Relaxed structures: amorphous Ga20Ge16Se64

A learned potential made each cell by melting and quenching, and DFT then relaxed it at 0 K.

A cell of the glass, with its volume free (Ga20Ge16Se64), relaxed in r2SCAN+rVV10:
100
Lattice="14.2051 0 0 0 14.2051 0 0 0 14.2051" pbc="T T T"
Ge 14.015 8.599 0.11
Ga 7.834 8.675 0.123
Se 1.401 10.472 0.124
Se 9.664 6.856 0.326
Se 5.87 7.498 0.54
Ga 13.754 12.114 0.691
Se 0.377 4.764 1.014
Ga 8.404 12.392 1.193
Se 10.2 14.106 1.518
Se 8.612 10.105 1.82
Se 11.99 10.957 1.75
Se 4.853 10.356 2.001
Se 2.777 7.47 2.084
Se 8.599 2.947 2.314
Se 13.237 8.205 2.282
Ge 2.59 9.823 2.306
Se 14.089 13.951 2.326
Se 3.436 13.853 2.414
Ge 0.641 6.511 2.606
Ga 11.893 12.963 2.94
Se 7.138 13.631 2.969
Se 1.846 2.854 3.247
Se 5.179 4.966 3.298
Ga 5.12 12.353 3.258
Se 10.884 5.983 3.809
Ga 1.6 12.953 3.765
Ga 6.901 3.448 3.915
Ge 10.107 3.791 3.937
Se 11.962 2.267 4.028
Ga 3.388 1.328 4.237
Se 1.456 10.615 4.201
Se 7.495 7.89 4.475
Se 0.244 6.053 4.85
Ge 5.704 6.47 4.994
Se 5.562 1.819 5.202
Ge 0.907 3.798 5.187
Se 11.261 13.35 5.188
Ga 9.1 6.403 5.338
Se 11.902 9.167 5.348
Ga 6.919 13.933 5.387
Se 3.939 8.009 5.485
Se 5.422 11.999 5.684
Se 1.998 0.024 5.832
Se 8.506 3.993 5.767
Se 13.11 2.71 6.033
Ge 11.677 11.341 6.29
Se 2.787 3.883 6.582
Se 8.52 0.105 7.062
Ga 3.885 13.252 7.083
Se 5.876 5.445 7.208
Se 1.442 8.529 7.343
Se 13.797 11.805 7.343
Ge 10.961 8.711 7.491
Ge 4.707 7.452 7.635
Se 9.653 6.816 7.65
Se 9.982 10.867 7.887
Se 4.673 0.825 8.399
Se 6.145 9.086 8.482
Ga 2.044 4.761 8.643
Se 3.257 11.47 8.626
Ge 0.007 9.914 8.726
Ga 6.876 0.099 8.765
Se 2.565 7.258 8.997
Se 12.562 8.298 9.216
Se 0.754 0.343 9.335
Se 14.143 3.908 9.387
Se 11.341 0.732 9.458
Se 9.797 4.119 9.671
Se 6.954 12.054 9.874
Se 3.527 3.443 10.141
Ge 1.953 12.704 10.24
Ge 1.364 2.351 10.509
Ge 12.017 12.8 10.549
Ga 4.73 11.6 10.725
Ge 9.903 2.007 10.776
Ga 6.041 8.422 10.773
Se 7.566 1.31 10.878
Se 6.139 5.975 10.939
Se 9.666 7.738 10.879
Se 0.652 10.749 10.859
Ga 8.531 5.499 11.106
Ga 7.842 13.258 11.817
Se 8.142 9.293 11.882
Se 3.451 13.266 11.932
Se 12.696 5.668 12.04
Se 4.489 9.63 12.016
Se 10.065 12.399 12.174
Se 2.409 6.383 12.307
Ga 3.055 4.057 12.544
Ge 11.243 7.367 12.712
Se 1.283 2.444 12.847
Se 13.391 13.525 12.919
Se 10.606 2.212 12.988
Se 12.207 9.464 12.988
Ga 6.124 5.584 13.446
Ge 0.385 6.33 13.435
Se 8.646 4.939 13.529
Ga 11.122 14.143 13.492
Se 6.683 12.792 13.788
Se 4.975 3.586 13.859

A cell of the glass, with its volume free (Ga20Ge16Se64), relaxed in r2SCAN+rVV10:
100
Lattice="14.1475 0 0 0 14.1475 0 0 0 14.1475" pbc="T T T"
Se 6.542 2.128 0.031
Se 2.612 1.003 0.268
Se 9.135 7.825 0.285
Se 3.318 11.393 0.494
Se 12.421 13.895 0.453
Ge 7.043 8.731 0.604
Ga 5.549 12.337 0.916
Se 8.646 13.833 1.031
Ga 2.924 5.184 1.329
Ga 4.662 1.79 1.404
Se 11.128 2.886 1.705
Ga 6.026 5.228 1.873
Se 1.966 7.33 1.888
Ga 2.697 13.305 1.909
Se 8.222 4.466 2.049
Se 6.962 10.729 2.012
Se 11.098 10.658 1.968
Ga 9.12 11.938 2.315
Ga 8.73 6.751 2.441
Ga 9.659 1.175 2.622
Se 6.284 7.555 2.658
Se 4.961 13.908 2.741
Se 4.201 3.796 2.876
Se 13.491 5.562 3.344
Se 0.889 12.721 3.3
Se 0.03 1.949 3.493
Ge 12.364 3.514 3.611
Se 10.19 7.981 3.944
Se 7.751 1.918 3.988
Se 10.998 13.791 3.952
Se 2.968 9.571 4.101
Se 13.381 9.387 4.367
Ga 12.496 7.227 4.706
Se 4.208 11.344 5.014
Se 8.907 11.992 4.98
Ge 2.207 12.664 5.254
Ge 7.774 0.075 5.451
Se 11.188 3.402 5.635
Se 7.217 10.263 5.59
Ge 0.633 1.732 5.738
Ge 1.153 9.428 5.704
Ga 11.138 1.048 5.821
Se 4.967 7.028 5.93
Se 2.771 0.736 5.972
Se 8.507 5.438 6.192
Ga 9.886 7.377 6.284
Se 13.234 0.098 6.71
Se 5.888 13.687 6.776
Se 1.056 11.467 6.937
Se 0.791 3.742 6.998
Se 12.112 6.466 7.044
Se 1.327 7.679 7.25
Se 9.082 0.934 7.323
Ge 6.714 6.363 7.305
Se 10.022 9.446 7.443
Ga 3.654 7.883 7.742
Se 6.039 3.969 8.017
Ga 6.846 9.931 7.971
Se 4.316 10.298 8.132
Se 10.841 12.43 8.554
Ga 11.573 8.213 8.723
Ga 7.379 13.696 8.671
Se 1.413 2.564 8.938
Ga 12.308 0.062 8.962
Se 11.77 2.563 9.01
Se 7.095 7.782 9.114
Se 3.406 6.508 9.742
Ge 7.664 3.123 9.763
Se 7.649 11.456 9.758
Se 13.297 9.581 9.903
Ge 4.818 4.723 10.005
Ge 13.734 3.211 10.315
Se 6.73 1.065 10.424
Se 10.246 7.136 10.428
Se 13.844 5.539 10.455
Se 3.832 10.34 10.471
Ga 11.85 11.47 10.469
Ge 10.046 2.777 10.714
Se 13.567 13.285 10.847
Se 3.714 3.114 11.3
Se 6.936 4.897 11.306
Ga 5.897 11.028 11.516
Se 9.92 0.631 11.727
Ge 11.824 5.973 11.65
Ga 13.809 8.99 12.225
Se 1.791 7.945 12.276
Se 10.367 11.293 12.334
Ge 12.241 0.482 12.393
Se 13.711 2.328 12.492
Se 10.542 4.173 12.562
Se 5.797 8.952 12.76
Ge 3.247 13.141 12.756
Se 5.866 13.137 12.792
Ga 5.398 3.693 12.901
Se 12.557 7.286 13.615
Se 14.054 10.826 13.683
Se 4.812 5.778 13.967
Ge 0.849 6.705 14.033
Se 1.137 4.378 14.137
Ge 11.881 11.609 14.119

A cell of the glass, with its volume free (Ga20Ge16Se64), relaxed in r2SCAN+rVV10:
100
Lattice="14.0961 0 0 0 14.0961 0 0 0 14.0961" pbc="T T T"
Ga 11.796 9.188 0.436
Ge 8.39 1.045 0.498
Se 9.122 12.909 0.454
Se 11.96 4.613 0.56
Se 2.728 0.187 0.955
Se 1.881 4.723 1.268
Ga 8.588 7.261 1.335
Se 9.563 9.535 1.311
Ga 5.09 8.944 1.552
Se 12.408 0.618 1.699
Ge 4.98 0.903 1.848
Se 6.11 11.066 1.783
Se 13.275 8.224 2.045
Se 2.793 8.693 2.174
Se 8.807 2.504 2.299
Ge 12.258 6.114 2.368
Se 5.174 3.111 2.576
Se 6.425 7.111 2.554
Se 1.08 11.682 2.573
Se 9.996 6.403 3.238
Ga 10.581 1.216 3.28
Ge 13.847 13.49 3.331
Ge 10.498 9.012 3.648
Se 0.988 1.355 3.835
Se 5.393 13.754 3.791
Se 13.808 5.15 3.887
Se 9.491 13.266 3.946
Ge 2.861 8.23 4.442
Se 8.318 10.167 4.466
Ga 5.68 1.896 4.616
Ga 6.849 8.24 4.64
Se 3.32 5.981 4.944
Ga 0.831 11.17 4.897
Se 12.912 12.469 5.252
Se 11.506 1.989 5.351
Se 4.772 9.472 5.403
Se 3.474 2.683 5.638
Ge 12.498 4.131 5.611
Se 0.935 8.891 5.578
Se 7.761 2.302 5.796
Ge 8.509 0.04 5.879
Ga 1.973 0.677 5.892
Se 2.858 12.448 5.947
Se 11.073 5.814 6.437
Se 7.914 7.162 6.429
Se 11.281 9.607 6.56
Ga 8.891 9.346 6.71
Se 6.745 12.733 6.702
Ga 4.194 6.31 7.123
Se 6.161 4.749 7.416
Se 13.922 3.804 7.492
Se 4.66 8.633 7.628
Se 10.114 13.559 7.635
Ge 4.351 3.201 7.768
Se 1.117 0.67 8.144
Ge 1.906 12.566 8.15
Se 5.148 1.092 8.323
Ga 12.423 5.431 8.394
Se 0.365 10.856 8.446
Ge 8.209 12.466 8.546
Ga 11.705 8.821 8.728
Se 8.067 10.151 8.861
Se 3.121 4.953 8.978
Se 13.698 7.532 9.04
Se 9.173 2.265 9.21
Se 9.818 7.314 9.545
Ge 2.093 9.436 9.559
Ga 6.834 1.815 9.825
Se 3.593 11.737 9.812
Ga 5.537 5.2 9.867
Se 6.104 7.442 10.166
Se 10.947 5.366 10.304
Se 11.475 10.712 10.305
Se 7.511 13.558 10.745
Ge 9.471 0.94 11.157
Se 0.288 13.274 11.246
Se 3.569 1.104 11.303
Se 6.099 3.49 11.375
Ga 10.139 8.966 11.397
Ga 13.73 7.472 11.527
Se 11.56 0.022 11.634
Ge 2.597 13.11 11.564
Se 0.58 5.343 11.71
Ga 13.479 11.09 11.682
Se 1.05 9.4 12.027
Ga 6.848 7.877 12.418
Se 8.215 9.881 12.369
Se 11.604 7.605 12.74
Se 9.139 2.495 12.893
Se 0.129 2.111 13.111
Ga 2.488 2.013 13.207
Se 4.744 8.821 13.269
Se 8.047 6.094 13.465
Ge 5.748 11.317 13.498
Se 3.528 4.071 13.795
Ge 0.093 4.356 13.818
Se 3.092 12.249 13.797
Se 6.137 0.559 13.93
Se 12.801 11.355 14.032
Ga 11.355 13.323 13.951

A cell of the glass, with its volume free (Ga20Ge16Se64), relaxed in r2SCAN+rVV10:
100
Lattice="14.3044 0 0 0 14.3044 0 0 0 14.3044" pbc="T T T"
Se 13.707 7.575 0.245
Ga 13.819 2.308 0.324
Ga 2.523 4.805 0.341
Se 6.506 8.778 0.278
Se 4.17 2.893 0.668
Ga 8.548 7.742 0.673
Se 10.387 13.586 0.8
Ga 4.749 7.296 0.901
Se 2.684 13.126 0.927
Ge 10.493 1.583 1.619
Ga 0.327 13.698 1.658
Ga 3.069 1.108 1.884
Se 3.287 9.019 1.934
Se 8.547 5.658 1.975
Se 6.401 12.512 2.024
Se 10.444 8.845 2.114
Se 8.261 1.819 2.279
Se 0.722 1.696 2.412
Se 1.566 5.244 2.546
Ga 13.69 6.392 2.494
Ga 8.417 13.694 2.477
Se 4.925 5.608 2.582
Se 13.521 11.979 2.824
Ge 11.516 13.221 2.944
Se 12.066 4.894 3.21
Ga 10.436 6.574 3.19
Ga 2.066 7.508 3.392
Se 11.946 1.199 3.473
Ga 6.866 6.425 3.539
Se 14.163 8.215 3.907
Se 4.178 0.912 3.952
Se 6.987 8.827 4.043
Ga 4.603 9.391 3.959
Ge 5.316 13.134 4.035
Se 9.685 12.468 4.138
Se 3.729 11.519 4.635
Se 3.39 4.144 5.447
Se 6.867 4.949 5.496
Se 9.998 7.257 5.496
Se 3.362 7.847 5.459
Se 9.995 3.161 5.759
Se 6.634 13.703 5.944
Se 0.818 10.653 6.135
Se 0.448 13.021 6.119
Se 13.788 1.896 6.328
Ge 9.118 5.243 6.381
Ga 4.659 5.969 6.372
Se 0.767 5.405 6.642
Ge 7.449 8.41 6.583
Se 8.901 10.45 6.568
Ga 11.965 3.182 7.117
Se 3.274 2.606 7.227
Se 5.224 9.966 7.249
Ga 6.918 11.729 7.244
Se 10.87 13.365 7.459
Ge 1.019 3.213 7.562
Se 12.858 5.569 7.592
Se 13.935 10.394 8.194
Ge 0.534 12.585 8.451
Ga 9.814 11.571 8.552
Se 9.41 5.67 8.69
Se 5.031 6.207 8.694
Se 7.466 2.154 8.755
Se 2.97 12.45 8.776
Ge 5.266 8.522 9.166
Se 11.459 2.451 9.416
Se 7.637 12.561 9.442
Ge 9.293 3.439 9.536
Ga 11.647 14.162 9.499
Se 0.615 3.237 9.88
Ge 13.601 5.214 9.909
Se 14.014 14.147 9.943
Se 10.892 10.16 10.114
Se 3.195 8.785 10.3
Se 7.215 8.598 10.443
Ge 5.027 13.926 10.572
Ge 3.091 11.078 10.692
Se 0.62 6.916 10.828
Ge 6.769 2.634 10.985
Se 4.672 3.655 11.065
Ga 7.134 10.865 11.126
Se 11.879 5.156 11.526
Se 2.724 0.657 11.587
Se 10.512 13.85 11.582
Se 8.679 3.762 11.801
Ge 10.487 11.518 11.986
Se 4.962 11.844 12.017
Se 1.228 11.283 12.168
Se 6.452 0.747 12.482
Ga 13.765 6.002 12.713
Ga 4.351 2.036 12.773
Se 9.935 7.441 13.034
Se 8.428 11.208 13.093
Ge 1.654 13.436 13.055
Se 0.745 3.879 13.272
Se 3.474 6.482 13.36
Se 12.171 10.795 13.578
Se 13.765 14.23 13.669
Se 11.531 2.92 14.296
Ge 11.51 8.621 14.26

A cell of the glass, with its volume free (Ga20Ge16Se64), relaxed in r2SCAN+rVV10:
100
Lattice="14.2232 0 0 0 14.2232 0 0 0 14.2232" pbc="T T T"
Se 13.105 3.751 0.141
Ge 3.946 4.376 0.203
Se 9.489 8.157 0.462
Ga 9.227 1.588 0.865
Se 9.173 3.9 0.857
Se 11.633 0.743 1.286
Se 13.26 11.206 1.38
Se 13.685 7.539 1.546
Se 9.112 12.07 1.587
Ge 12.986 5.23 1.938
Ga 1 12.639 1.957
Ga 1.649 6.448 2.132
Ga 5.197 11.483 2.102
Ga 11.457 12.629 2.07
Ga 9.094 9.578 2.245
Se 4.522 3.592 2.325
Se 2.741 10.839 2.273
Se 0.698 4.415 3.09
Se 6.609 9.609 3.069
Se 5.754 13.6 3.069
Se 11.04 5.686 3.161
Se 0.931 0.296 3.361
Se 8.729 1.304 3.398
Ge 8.017 13.218 3.467
Ge 11.182 1.122 3.648
Se 3.216 7.458 3.552
Ga 12.13 7.754 3.584
Ga 4.258 5.376 3.874
Se 10.68 9.59 3.995
Se 11.589 13.127 4.508
Se 12.367 2.75 4.734
Se 6.627 5.706 4.671
Ge 14.021 13.447 5.098
Se 0.346 11.134 5.206
Ge 6.894 10.506 5.316
Se 13.807 7.791 5.39
Se 8.512 12.245 5.538
Se 3.557 4.015 5.78
Se 4.829 11.463 5.949
Se 13.849 5.584 5.972
Ge 5.792 4.102 6.352
Se 9.547 4.682 6.514
Ga 6.312 7.238 6.54
Se 6.751 2.021 6.577
Se 12.735 10.666 6.608
Se 7.947 8.927 6.695
Se 4.019 8.012 6.909
Ga 12.203 1.746 6.995
Se 14.172 0.309 7.157
Ga 11.702 5.302 7.329
Se 10.204 0.624 7.383
Ga 8.902 2.606 7.482
Ga 4.635 10.12 7.89
Se 4.274 13.943 8.065
Se 6.284 5.532 8.319
Se 1.923 5.145 8.521
Se 11.231 7.236 8.645
Se 1.418 12.142 8.645
Se 12.623 3.485 8.729
Ga 3.967 6.302 8.679
Ge 13.871 10.537 8.727
Se 10.211 11.063 8.935
Se 0.663 8.416 8.965
Se 3.017 10.692 9.652
Se 6.259 10.562 9.837
Ge 3.572 0.969 9.932
Ga 4.771 12.487 9.923
Se 7.921 13.897 9.88
Se 8.406 3.139 9.98
Se 4.616 3.065 10.164
Ge 13.041 7.485 10.151
Se 1.318 1.59 10.352
Ga 10.786 3.623 10.368
Ge 12.084 10.847 10.409
Ge 8.414 11.62 10.388
Ga 1.848 5.571 10.889
Se 3.724 7.285 10.906
Se 7.653 7.379 11.113
Ge 8.794 1.202 11.472
Ge 2.564 3.324 11.489
Se 10.598 5.524 11.748
Se 13.873 5.89 11.661
Se 12.128 8.972 11.801
Se 12.54 12.726 11.774
Se 4.386 13.885 11.757
Se 11.096 1.737 11.966
Ge 5.711 6.796 12.3
Se 8.752 11.068 12.6
Se 1.437 9.904 12.864
Ga 7.853 8.829 13.046
Se 5.906 4.588 13.055
Ga 14.093 11.693 13.223
Se 7.768 0.56 13.501
Ga 10.888 3.952 13.476
Se 2.854 2.423 13.656
Se 5.609 8.448 13.936
Se 5.192 11.771 13.945
Se 1.602 13.377 13.932
Se 2.542 6.232 14.132
Ge 2.9 11.311 14.079

A cell of the glass, with its volume free (Ga20Ge16Se64), relaxed in r2SCAN+rVV10:
100
Lattice="14.1477 0 0 0 14.1477 0 0 0 14.1477" pbc="T T T"
Ge 10.652 8.737 0.049
Se 6.776 8.897 0.399
Ga 6.361 11.248 0.37
Ga 5.858 3.202 0.568
Se 10.577 6.449 0.623
Se 13.246 1.325 0.859
Se 6.207 0.954 1.016
Se 1.203 4.827 1.221
Ge 1.456 11.979 1.414
Se 2.01 9.712 1.528
Se 7.205 4.866 1.607
Ga 13.793 9.418 1.957
Se 9.958 9.691 2.129
Se 9.845 13.179 2.102
Se 13.264 11.864 2.203
Se 2.662 13.74 2.29
Se 10.988 3.278 2.443
Se 6.736 12.007 2.614
Ge 10.539 7.471 2.758
Ga 10.025 1.143 3.146
Se 3.927 3.59 3.073
Ge 5.627 5.212 3.278
Se 5.166 7.524 3.446
Ga 4.605 12.772 3.428
Se 12.866 7.802 3.507
Se 7.865 1.983 3.834
Se 9.334 6.046 4.165
Se 4.144 10.665 4.503
Se 11.833 0.684 4.712
Ge 11.776 3.046 4.683
Se 13.828 4.214 4.887
Se 4.667 0.286 5.168
Se 8.353 9.496 5.248
Ge 3.463 4.063 5.41
Se 0.919 9.216 5.385
Ge 6.938 0.666 5.511
Ga 12.666 9.405 5.617
Se 11.754 11.541 5.573
Ge 4.644 7.043 5.719
Se 5.835 4.86 5.804
Se 2.428 6.156 5.766
Ge 2.243 11.095 5.761
Se 1.09 13.163 5.818
Ga 9.31 7.526 6.061
Se 10.247 3.641 6.402
Se 7.709 12.65 6.461
Ga 9.724 10.876 6.613
Se 11.678 7.526 6.826
Se 2.664 2.481 6.911
Ga 0.304 3.173 6.91
Se 5.192 8.723 7.211
Se 7.039 1.973 7.523
Se 13.165 1.218 7.632
Ga 10.865 2.033 8.042
Se 3.12 11.269 8.098
Ge 1.276 12.871 8.184
Se 8.508 6.643 8.256
Ge 7.802 14.076 8.413
Se 1.263 7.74 8.536
Ga 10.487 8.154 8.904
Ga 6.392 7.671 9.038
Se 9.899 10.457 8.958
Se 10.032 14.142 9.095
Se 0.269 4.225 9.189
Se 13.827 11.389 9.195
Ge 1.519 9.878 9.42
Se 2.126 0.435 9.54
Se 6.032 13.18 9.747
Ga 0.199 1.857 9.861
Se 10.394 3.557 9.93
Se 4.736 6.021 9.911
Ga 12.318 5.008 10.279
Ga 2.681 7.284 10.431
Se 6.419 9.476 10.61
Se 11.84 7.287 10.667
Se 5.498 0.923 11.033
Se 12.693 0.59 11.141
Se 2.655 9.487 11.421
Se 1.365 5.798 11.79
Ga 11.138 2.377 11.944
Se 7.822 6.107 12.168
Se 9.68 9.541 12.222
Ga 5.465 5.915 12.258
Se 1.612 2.096 12.418
Ge 7.583 8.449 12.37
Se 11.205 12.444 12.6
Se 12.388 4.307 12.696
Se 4.466 3.734 12.859
Se 7.785 12.527 12.913
Ge 0.05 0.464 13.062
Se 0.911 12.344 13.116
Ge 5.84 13.931 13.106
Se 9.339 1.859 13.353
Se 4.415 12.052 13.358
Ge 2.657 5.524 13.679
Se 13.021 9.103 13.764
Ga 0.081 3.305 13.917
Ga 12.844 11.542 13.944
Se 4.275 7.209 13.953
Ga 9.678 13.744 13.959
